Relaxed surfaces of Cu3Sn (Cmcm)

Miller indices refer to the conventional cell with roughly a = 5.5 Å, b = 38.2 Å, c = 4.3 Å. A slab's termination, or an adsorbate's site, needn't be the most stable one. Unless it was free, the lattice is the bulk crystal's, which may come from another functional.

A (010) slab with H added as an adsorbate (Cu48HSn16), relaxed in RPBE with the first 32 atoms held:
65
Lattice="4.3821 5.6028 0 -4.3821 5.6028 0 0 0 32.4686" pbc="T T F"
Sn -1.096 5.603 5.783
Sn 3.287 5.603 5.783
Cu -1.096 2.801 6.256
Cu -1.096 8.404 6.256
Cu 1.096 1.422 6.797
Cu 1.096 4.181 6.797
Cu 1.096 7.024 6.797
Cu 1.096 9.784 6.797
Cu -1.096 4.262 8.34
Cu 3.287 4.262 8.34
Cu -1.096 6.944 8.34
Cu 3.287 6.944 8.34
Cu -3.287 5.603 8.998
Cu 1.096 5.603 8.998
Sn 1.096 2.801 9.294
Sn 1.096 8.404 9.294
Sn -1.096 5.603 10.812
Sn 3.287 5.603 10.812
Cu -1.096 2.801 11.094
Cu -1.096 8.404 11.094
Cu 1.096 1.405 11.77
Cu 1.096 4.198 11.77
Cu 1.096 7.008 11.77
Cu 1.096 9.8 11.77
Cu -1.096 4.238 13.292
Cu 3.287 4.238 13.292
Cu -1.096 6.967 13.292
Cu 3.287 6.967 13.292
Cu -3.287 5.603 14.03
Cu 1.096 5.603 14.03
Sn 1.096 2.801 14.19
Sn 1.096 8.404 14.19
Sn -1.107 5.603 15.768
Sn 3.298 5.603 15.768
Cu -1.096 2.801 15.968
Cu -1.096 8.404 15.968
Cu 1.096 1.489 16.682
Cu 1.096 4.139 16.653
Cu 1.096 7.067 16.653
Cu 1.096 9.717 16.682
Cu -1.09 1.475 18.221
Cu -1.101 4.128 18.221
Cu -1.101 7.078 18.221
Cu -1.09 9.731 18.221
Cu 1.096 2.823 18.933
Cu 1.096 8.382 18.933
Sn -3.287 5.603 19.106
Sn 1.096 5.603 19.057
Sn -1.096 2.801 20.731
Sn -1.096 8.404 20.731
Cu -1.081 5.603 20.82
Cu 3.272 5.603 20.82
Cu -3.287 4.283 21.574
Cu 1.096 4.288 21.561
Cu -3.287 6.922 21.574
Cu 1.096 6.918 21.561
Cu -1.103 4.234 23.129
Cu 3.294 4.234 23.129
Cu -1.103 6.971 23.129
Cu 3.294 6.971 23.129
Cu 1.096 2.803 23.613
Cu 1.096 8.403 23.613
Sn 1.096 5.603 24.141
Sn -3.287 5.603 24.17
H -3.287 5.603 25.921

A (010) slab with Cl added as an adsorbate (ClCu48Sn16), relaxed in RPBE with the first 32 atoms held:
65
Lattice="4.3821 5.6028 0 -4.3821 5.6028 0 0 0 32.4686" pbc="T T F"
Sn -1.096 5.603 5.783
Sn 3.287 5.603 5.783
Cu -1.096 2.801 6.256
Cu -1.096 8.404 6.256
Cu 1.096 1.422 6.797
Cu 1.096 4.181 6.797
Cu 1.096 7.024 6.797
Cu 1.096 9.784 6.797
Cu -1.096 4.262 8.34
Cu 3.287 4.262 8.34
Cu -1.096 6.944 8.34
Cu 3.287 6.944 8.34
Cu -3.287 5.603 8.998
Cu 1.096 5.603 8.998
Sn 1.096 2.801 9.294
Sn 1.096 8.404 9.294
Sn -1.096 5.603 10.812
Sn 3.287 5.603 10.812
Cu -1.096 2.801 11.094
Cu -1.096 8.404 11.094
Cu 1.096 1.405 11.77
Cu 1.096 4.198 11.77
Cu 1.096 7.008 11.77
Cu 1.096 9.8 11.77
Cu -1.096 4.238 13.292
Cu 3.287 4.238 13.292
Cu -1.096 6.967 13.292
Cu 3.287 6.967 13.292
Cu -3.287 5.603 14.03
Cu 1.096 5.603 14.03
Sn 1.096 2.801 14.19
Sn 1.096 8.404 14.19
Sn -1.103 5.603 15.769
Sn 3.294 5.603 15.769
Cu -1.096 2.801 15.974
Cu -1.096 8.404 15.974
Cu 1.096 1.485 16.674
Cu 1.096 4.135 16.663
Cu 1.096 7.071 16.663
Cu 1.096 9.721 16.674
Cu -1.092 1.471 18.223
Cu -1.099 4.132 18.223
Cu -1.099 7.074 18.223
Cu -1.092 9.735 18.223
Cu 1.096 2.818 18.933
Cu 1.096 8.388 18.933
Sn -3.287 5.603 19.095
Sn 1.096 5.603 19.075
Sn -1.096 2.801 20.726
Sn -1.096 8.404 20.726
Cu -1.087 5.603 20.845
Cu 3.278 5.603 20.845
Cu -3.287 4.262 21.55
Cu 1.096 4.286 21.582
Cu -3.287 6.944 21.55
Cu 1.096 6.92 21.582
Cu -1.094 4.227 23.137
Cu 3.285 4.227 23.137
Cu -1.094 6.978 23.137
Cu 3.285 6.978 23.137
Cu 1.096 2.796 23.63
Cu 1.096 8.409 23.63
Sn -3.287 5.603 24.173
Sn 1.096 5.603 24.183
Cl -3.287 5.603 26.603

A (010) slab with Cl added as an adsorbate (ClCu48Sn16), relaxed in RPBE with the first 32 atoms held:
65
Lattice="4.3821 5.6028 0 -4.3821 5.6028 0 0 0 32.4686" pbc="T T F"
Sn -3.287 5.603 5.771
Sn 1.096 5.603 5.771
Cu 1.096 2.801 6.274
Cu 1.096 8.404 6.274
Cu -1.096 4.208 6.806
Cu 3.287 4.208 6.806
Cu -1.096 6.998 6.806
Cu 3.287 6.998 6.806
Cu -3.287 4.275 8.346
Cu 1.096 4.275 8.346
Cu -3.287 6.93 8.346
Cu 1.096 6.93 8.346
Cu -1.096 5.603 9.053
Cu 3.287 5.603 9.053
Sn -1.096 2.801 9.248
Sn -1.096 8.404 9.248
Sn -3.287 5.603 10.842
Sn 1.096 5.603 10.842
Cu 1.096 2.801 11.052
Cu 1.096 8.404 11.052
Cu -1.096 1.467 11.753
Cu -1.096 4.136 11.753
Cu -1.096 7.07 11.753
Cu -1.096 9.738 11.753
Cu 1.096 1.467 13.293
Cu 1.096 4.136 13.293
Cu 1.096 7.07 13.293
Cu 1.096 9.738 13.293
Cu -1.096 2.801 13.995
Cu -1.096 8.404 13.995
Sn -1.096 5.603 14.205
Sn 3.287 5.603 14.205
Sn 1.096 2.805 15.761
Sn 1.096 8.409 15.757
Cu -3.287 5.613 16
Cu 1.096 5.604 16.001
Cu -1.093 4.226 16.699
Cu 3.284 4.226 16.699
Cu -1.099 6.991 16.696
Cu 3.29 6.991 16.696
Cu 1.096 1.432 18.234
Cu 1.096 4.18 18.227
Cu 1.096 7.041 18.206
Cu 1.096 9.784 18.203
Cu -1.102 2.808 18.949
Cu -1.089 8.411 18.949
Sn -1.093 5.61 19.142
Sn 3.285 5.61 19.142
Sn 1.096 2.817 20.676
Sn 1.096 8.418 20.684
Cu -3.287 5.601 20.955
Cu 1.096 5.633 20.964
Cu -1.094 4.255 21.607
Cu 3.285 4.255 21.607
Cu -1.098 6.984 21.602
Cu 3.289 6.984 21.602
Cu 1.096 4.263 23.108
Cu -3.287 6.97 23.101
Cu 1.096 7.045 23.182
Cu 1.096 9.802 23.181
Cu -1.138 2.818 23.737
Cu -1.053 8.421 23.737
Sn -1.095 5.621 24.118
Sn 3.286 5.621 24.118
Cl 1.096 2.814 25.205

A (010) slab with Cl added as an adsorbate (ClCu48Sn16), relaxed in RPBE with the first 32 atoms held:
65
Lattice="4.3821 5.6028 0 -4.3821 5.6028 0 0 0 32.4686" pbc="T T F"
Sn -1.096 5.603 5.783
Sn 3.287 5.603 5.783
Cu -1.096 2.801 6.256
Cu -1.096 8.404 6.256
Cu 1.096 1.422 6.797
Cu 1.096 4.181 6.797
Cu 1.096 7.024 6.797
Cu 1.096 9.784 6.797
Cu -1.096 4.262 8.34
Cu 3.287 4.262 8.34
Cu -1.096 6.944 8.34
Cu 3.287 6.944 8.34
Cu -3.287 5.603 8.998
Cu 1.096 5.603 8.998
Sn 1.096 2.801 9.294
Sn 1.096 8.404 9.294
Sn -1.096 5.603 10.812
Sn 3.287 5.603 10.812
Cu -1.096 2.801 11.094
Cu -1.096 8.404 11.094
Cu 1.096 1.405 11.77
Cu 1.096 4.198 11.77
Cu 1.096 7.008 11.77
Cu 1.096 9.8 11.77
Cu -1.096 4.238 13.292
Cu 3.287 4.238 13.292
Cu -1.096 6.967 13.292
Cu 3.287 6.967 13.292
Cu -3.287 5.603 14.03
Cu 1.096 5.603 14.03
Sn 1.096 2.801 14.19
Sn 1.096 8.404 14.19
Sn -1.096 5.601 15.789
Sn 3.287 5.604 15.789
Cu -1.096 8.404 15.938
Cu -1.096 2.801 15.964
Cu 1.091 1.486 16.701
Cu 1.091 4.116 16.701
Cu 1.1 7.089 16.701
Cu 1.1 9.719 16.701
Cu -1.096 1.482 18.241
Cu -1.096 4.12 18.241
Cu -1.096 7.087 18.2
Cu -1.096 9.721 18.2
Cu 1.104 2.801 18.988
Cu 1.087 8.404 18.988
Sn -3.287 5.603 19.12
Sn 1.096 5.603 19.12
Sn -1.096 2.801 20.711
Sn -1.096 8.404 20.721
Cu -1.096 5.62 20.931
Cu 3.287 5.586 20.931
Cu -3.285 4.246 21.604
Cu 1.094 4.246 21.604
Cu -3.288 6.96 21.604
Cu 1.097 6.96 21.604
Cu -1.096 4.268 23.103
Cu 3.287 6.938 23.103
Cu -1.096 7.03 23.196
Cu -1.096 9.779 23.196
Cu 1.109 2.801 23.753
Cu 1.082 8.404 23.753
Sn -3.287 5.603 24.117
Sn 1.096 5.603 24.117
Cl -1.096 2.801 25.219

A (010) slab with CH3 added as an adsorbate (CCu48H3Sn16), relaxed in RPBE with the first 32 atoms held:
68
Lattice="4.3821 5.6028 0 -4.3821 5.6028 0 0 0 32.4686" pbc="T T F"
Sn -1.096 5.603 5.783
Sn 3.287 5.603 5.783
Cu -1.096 2.801 6.256
Cu -1.096 8.404 6.256
Cu 1.096 1.422 6.797
Cu 1.096 4.181 6.797
Cu 1.096 7.024 6.797
Cu 1.096 9.784 6.797
Cu -1.096 4.262 8.34
Cu 3.287 4.262 8.34
Cu -1.096 6.944 8.34
Cu 3.287 6.944 8.34
Cu -3.287 5.603 8.998
Cu 1.096 5.603 8.998
Sn 1.096 2.801 9.294
Sn 1.096 8.404 9.294
Sn -1.096 5.603 10.812
Sn 3.287 5.603 10.812
Cu -1.096 2.801 11.094
Cu -1.096 8.404 11.094
Cu 1.096 1.405 11.77
Cu 1.096 4.198 11.77
Cu 1.096 7.008 11.77
Cu 1.096 9.8 11.77
Cu -1.096 4.238 13.292
Cu 3.287 4.238 13.292
Cu -1.096 6.967 13.292
Cu 3.287 6.967 13.292
Cu -3.287 5.603 14.03
Cu 1.096 5.603 14.03
Sn 1.096 2.801 14.19
Sn 1.096 8.404 14.19
Sn -1.086 5.602 15.773
Sn 3.277 5.602 15.772
Cu -1.095 2.801 15.975
Cu -1.095 8.403 15.976
Cu 1.096 1.469 16.665
Cu 1.096 4.115 16.687
Cu 1.096 7.091 16.69
Cu 1.096 9.734 16.666
Cu -1.101 1.477 18.231
Cu -1.089 4.127 18.232
Cu -1.089 7.079 18.233
Cu -1.101 9.729 18.231
Cu 1.096 2.782 18.942
Cu 1.096 8.424 18.948
Sn -3.287 5.603 19.068
Sn 1.097 5.603 19.115
Sn -1.09 2.802 20.746
Sn -1.099 8.405 20.746
Cu -1.107 5.603 20.831
Cu 3.299 5.603 20.836
Cu -3.285 4.286 21.571
Cu 1.097 4.295 21.596
Cu -3.285 6.911 21.574
Cu 1.096 6.924 21.59
Cu -1.082 4.24 23.143
Cu 3.275 4.235 23.147
Cu -1.081 6.97 23.143
Cu 3.274 6.971 23.146
Cu 1.098 2.796 23.621
Cu 1.099 8.412 23.625
Sn -3.285 5.603 24.143
Sn 1.097 5.606 24.214
C 1.09 5.598 26.44
H 0.565 4.699 26.779
H 2.129 5.593 26.787
H 0.571 6.499 26.786

A (010) slab with CH3 added as an adsorbate (CCu48H3Sn16), relaxed in RPBE with the first 32 atoms held:
68
Lattice="4.3821 5.6028 0 -4.3821 5.6028 0 0 0 32.4686" pbc="T T F"
Sn -3.287 5.603 5.771
Sn 1.096 5.603 5.771
Cu 1.096 2.801 6.274
Cu 1.096 8.404 6.274
Cu -1.096 4.208 6.806
Cu 3.287 4.208 6.806
Cu -1.096 6.998 6.806
Cu 3.287 6.998 6.806
Cu -3.287 4.275 8.346
Cu 1.096 4.275 8.346
Cu -3.287 6.93 8.346
Cu 1.096 6.93 8.346
Cu -1.096 5.603 9.053
Cu 3.287 5.603 9.053
Sn -1.096 2.801 9.248
Sn -1.096 8.404 9.248
Sn -3.287 5.603 10.842
Sn 1.096 5.603 10.842
Cu 1.096 2.801 11.052
Cu 1.096 8.404 11.052
Cu -1.096 1.467 11.753
Cu -1.096 4.136 11.753
Cu -1.096 7.07 11.753
Cu -1.096 9.738 11.753
Cu 1.096 1.467 13.293
Cu 1.096 4.136 13.293
Cu 1.096 7.07 13.293
Cu 1.096 9.738 13.293
Cu -1.096 2.801 13.995
Cu -1.096 8.404 13.995
Sn -1.096 5.603 14.205
Sn 3.287 5.603 14.205
Sn 1.097 2.801 15.772
Sn 1.097 8.404 15.772
Cu -3.282 5.603 15.982
Cu 1.094 5.603 15.983
Cu -1.094 4.228 16.687
Cu 3.289 4.223 16.672
Cu -1.093 6.978 16.687
Cu 3.289 6.982 16.671
Cu 1.104 1.425 18.224
Cu 1.094 4.177 18.223
Cu 1.094 7.029 18.223
Cu 1.104 9.78 18.224
Cu -1.092 2.786 18.909
Cu -1.092 8.419 18.911
Sn -1.091 5.603 19.149
Sn 3.29 5.603 19.102
Sn 1.1 2.802 20.715
Sn 1.102 8.405 20.715
Cu -3.294 5.604 20.892
Cu 1.114 5.604 20.892
Cu -1.09 4.277 21.615
Cu 3.292 4.281 21.59
Cu -1.09 6.932 21.612
Cu 3.292 6.925 21.59
Cu -3.269 4.215 23.162
Cu 1.088 4.216 23.163
Cu -3.269 6.993 23.162
Cu 1.088 6.99 23.163
Cu -1.088 2.791 23.647
Cu -1.088 8.415 23.647
Sn -1.096 5.603 24.206
Sn 3.292 5.603 24.151
C -1.101 5.603 26.432
H -1.6 4.689 26.772
H -0.064 5.633 26.786
H -1.651 6.488 26.77

A (010) slab with S added as an adsorbate (Cu48SSn16), relaxed in RPBE with the first 32 atoms held:
65
Lattice="4.3821 5.6028 0 -4.3821 5.6028 0 0 0 32.4686" pbc="T T F"
Sn -3.287 5.603 5.771
Sn 1.096 5.603 5.771
Cu 1.096 2.801 6.274
Cu 1.096 8.404 6.274
Cu -1.096 4.208 6.806
Cu 3.287 4.208 6.806
Cu -1.096 6.998 6.806
Cu 3.287 6.998 6.806
Cu -3.287 4.275 8.346
Cu 1.096 4.275 8.346
Cu -3.287 6.93 8.346
Cu 1.096 6.93 8.346
Cu -1.096 5.603 9.053
Cu 3.287 5.603 9.053
Sn -1.096 2.801 9.248
Sn -1.096 8.404 9.248
Sn -3.287 5.603 10.842
Sn 1.096 5.603 10.842
Cu 1.096 2.801 11.052
Cu 1.096 8.404 11.052
Cu -1.096 1.467 11.753
Cu -1.096 4.136 11.753
Cu -1.096 7.07 11.753
Cu -1.096 9.738 11.753
Cu 1.096 1.467 13.293
Cu 1.096 4.136 13.293
Cu 1.096 7.07 13.293
Cu 1.096 9.738 13.293
Cu -1.096 2.801 13.995
Cu -1.096 8.404 13.995
Sn -1.096 5.603 14.205
Sn 3.287 5.603 14.205
Sn 1.096 2.801 15.772
Sn 1.096 8.404 15.76
Cu -3.287 5.606 15.997
Cu 1.096 5.599 15.997
Cu -1.092 4.234 16.697
Cu 3.283 4.234 16.697
Cu -1.099 6.972 16.697
Cu 3.29 6.972 16.697
Cu 1.096 1.424 18.235
Cu 1.096 4.178 18.235
Cu 1.096 7.03 18.21
Cu 1.096 9.779 18.21
Cu -1.093 2.801 18.923
Cu -1.098 8.404 18.923
Sn -1.096 5.603 19.169
Sn 3.287 5.603 19.169
Sn 1.096 2.801 20.697
Sn 1.096 8.404 20.671
Cu -3.287 5.61 20.98
Cu 1.096 5.595 20.98
Cu -1.122 4.252 21.649
Cu 3.313 4.252 21.649
Cu -1.069 6.953 21.649
Cu 3.26 6.953 21.649
Cu 1.096 4.319 23.13
Cu -3.287 6.886 23.13
Cu 1.096 7.08 23.223
Cu 1.096 9.729 23.223
Cu -1.051 2.801 23.815
Cu -1.14 8.404 23.815
Sn -1.096 5.603 24.238
Sn 3.287 5.603 24.238
S 1.096 2.801 24.871

A (010) slab with S added as an adsorbate (Cu48SSn16), relaxed in RPBE with the first 32 atoms held:
65
Lattice="4.3821 5.6028 0 -4.3821 5.6028 0 0 0 32.4686" pbc="T T F"
Sn -1.096 5.603 5.783
Sn 3.287 5.603 5.783
Cu -1.096 2.801 6.256
Cu -1.096 8.404 6.256
Cu 1.096 1.422 6.797
Cu 1.096 4.181 6.797
Cu 1.096 7.024 6.797
Cu 1.096 9.784 6.797
Cu -1.096 4.262 8.34
Cu 3.287 4.262 8.34
Cu -1.096 6.944 8.34
Cu 3.287 6.944 8.34
Cu -3.287 5.603 8.998
Cu 1.096 5.603 8.998
Sn 1.096 2.801 9.294
Sn 1.096 8.404 9.294
Sn -1.096 5.603 10.812
Sn 3.287 5.603 10.812
Cu -1.096 2.801 11.094
Cu -1.096 8.404 11.094
Cu 1.096 1.405 11.77
Cu 1.096 4.198 11.77
Cu 1.096 7.008 11.77
Cu 1.096 9.8 11.77
Cu -1.096 4.238 13.292
Cu 3.287 4.238 13.292
Cu -1.096 6.967 13.292
Cu 3.287 6.967 13.292
Cu -3.287 5.603 14.03
Cu 1.096 5.603 14.03
Sn 1.096 2.801 14.19
Sn 1.096 8.404 14.19
Sn -1.096 5.598 15.781
Sn 3.287 5.607 15.781
Cu -1.096 8.404 15.928
Cu -1.096 2.801 15.973
Cu 1.091 1.475 16.687
Cu 1.091 4.128 16.687
Cu 1.1 7.077 16.687
Cu 1.1 9.731 16.687
Cu -1.096 1.475 18.235
Cu -1.096 4.128 18.235
Cu -1.096 7.086 18.191
Cu -1.096 9.722 18.191
Cu 1.095 2.801 18.95
Cu 1.096 8.404 18.95
Sn -3.287 5.603 19.127
Sn 1.096 5.603 19.127
Sn -1.096 2.801 20.712
Sn -1.096 8.404 20.689
Cu -1.096 5.592 20.94
Cu 3.287 5.613 20.94
Cu -3.312 4.262 21.619
Cu 1.121 4.262 21.619
Cu -3.261 6.944 21.619
Cu 1.07 6.944 21.619
Cu -1.096 4.322 23.107
Cu 3.287 6.884 23.107
Cu -1.096 7.073 23.203
Cu -1.096 9.736 23.203
Cu 1.046 2.801 23.785
Cu 1.145 8.404 23.785
Sn -3.287 5.603 24.207
Sn 1.096 5.603 24.207
S -1.096 2.801 24.852
